Relaxed structures from a DFT study of the aqueous oxidation of the Si-Si bond of SiF-Si under the dimer of a nine-atom cage cut from Si(100) and capped with H (a cluster model of silicon) by H2O2; 3 further explicit waters, multistep oxidation

They can include metastable forms and fragments. Learned potentials proposed many of the starting structures.

The reactants' complex (1 F, 21 H, 5 O and 9 Si atoms, singlet), relaxed in B3LYP-D4 in a continuum of water:
36
pbc="F F F"
F 1.651 -0.756 1.013
Si 0.821 -0.447 -0.388
Si 2.246 -0.572 -2.26
Si 1.041 0.806 -3.738
Si 0.812 2.703 -2.369
Si -0.104 1.738 -0.426
Si -2.375 1.415 -0.946
Si -2.262 -0.581 -2.182
Si -1.073 -0.139 -4.167
Si -0.934 -1.955 -0.812
O -1.325 -0.185 2.045
O -1.271 0.827 3.071
O 1.459 0.852 3.312
O 1.188 -1.246 5.091
O -0.73 -2.369 3.497
H 2.447 -1.964 -2.743
H 3.575 0.038 -1.979
H 1.76 1.059 -5.017
H 2.154 3.296 -2.118
H -0.066 3.756 -2.947
H 0.157 2.512 0.815
H -2.896 2.54 -1.77
H -3.24 1.274 0.253
H -3.587 -1.18 -2.506
H -0.897 -1.404 -4.933
H -1.862 0.798 -5.013
H -0.443 -3.165 -1.525
H -1.662 -2.384 0.41
H -1.134 -1.022 2.556
H -0.297 0.977 3.17
H 1.744 0.427 2.482
H 2.003 1.65 3.403
H 2.018 -1.74 5.174
H 1.406 -0.466 4.531
H 0.001 -2.049 4.085
H -0.324 -3.045 2.932

The products' complex (1 F, 21 H, 5 O and 9 Si atoms, singlet), relaxed in B3LYP-D4 in a continuum of water:
36
pbc="F F F"
F 2.86 0.499 -2.373
Si 1.664 0.179 -1.292
Si 0.809 -1.96 -1.867
Si 1.224 -3.248 0.062
Si 3.187 -2.282 0.927
Si 2.68 0.013 0.828
Si 1.146 0.42 2.555
Si -0.863 -0.757 2.246
Si -0.459 -3.007 1.683
Si -2.286 0.104 0.587
O 0.594 1.414 -1.36
O -2.473 1.755 0.611
O -0.314 3.292 0.383
O -3.398 2.654 -1.86
O -1.268 1.565 -3.17
H 1.626 -2.503 -2.988
H -0.617 -1.944 -2.28
H 1.388 -4.691 -0.27
H 3.475 -2.731 2.316
H 4.361 -2.607 0.071
H 3.872 0.899 0.947
H 0.873 1.876 2.696
H 1.76 -0.045 3.83
H -1.603 -0.729 3.543
H -1.726 -3.616 1.189
H -0.044 -3.756 2.903
H -1.811 -0.351 -0.745
H -3.646 -0.455 0.799
H -0.113 1.462 -2.084
H -1.657 2.336 0.615
H 0.233 3.355 1.181
H 0.167 2.673 -0.216
H -3.158 2.417 -0.935
H -3.414 3.624 -1.876
H -1.017 2.14 -3.909
H -2.054 2.002 -2.748

An intermediate (1 F, 21 H, 5 O and 9 Si atoms, singlet), relaxed in B3LYP-D4 in a continuum of water:
36
pbc="F F F"
F 1.482 -1.667 1.316
Si 1.015 -0.629 -0.095
Si 2.937 0.733 -0.066
Si 2.109 2.754 0.809
Si 0.698 1.97 2.515
Si -0.604 0.38 1.368
Si -2.153 1.673 0.167
Si -0.828 2.333 -1.652
Si 0.821 3.802 -0.854
Si 0.099 0.238 -2.185
O 1.923 -3.249 -0.632
O 1.065 -2.114 -1.069
O -0.551 -3.565 1.828
O -3.217 -2.031 -1.127
O -1.149 -3.47 -0.666
H 3.525 0.924 -1.422
H 4.017 0.211 0.821
H 3.181 3.673 1.288
H -0.095 3.053 3.163
H 1.524 1.323 3.575
H -1.254 -0.568 2.319
H -2.699 2.802 0.973
H -3.311 0.864 -0.31
H -1.606 2.982 -2.748
H 1.715 4.224 -1.971
H 0.189 5.037 -0.308
H 1.083 0.344 -3.305
H -1.041 -0.568 -2.729
H -0.349 -2.939 -0.98
H -1.239 -3.213 2.415
H -1.008 -3.557 0.35
H 0.171 -2.904 1.857
H -2.974 -1.367 -1.794
H 1.994 -3.076 0.331
H -3.486 -1.512 -0.351
H -1.984 -2.89 -0.83
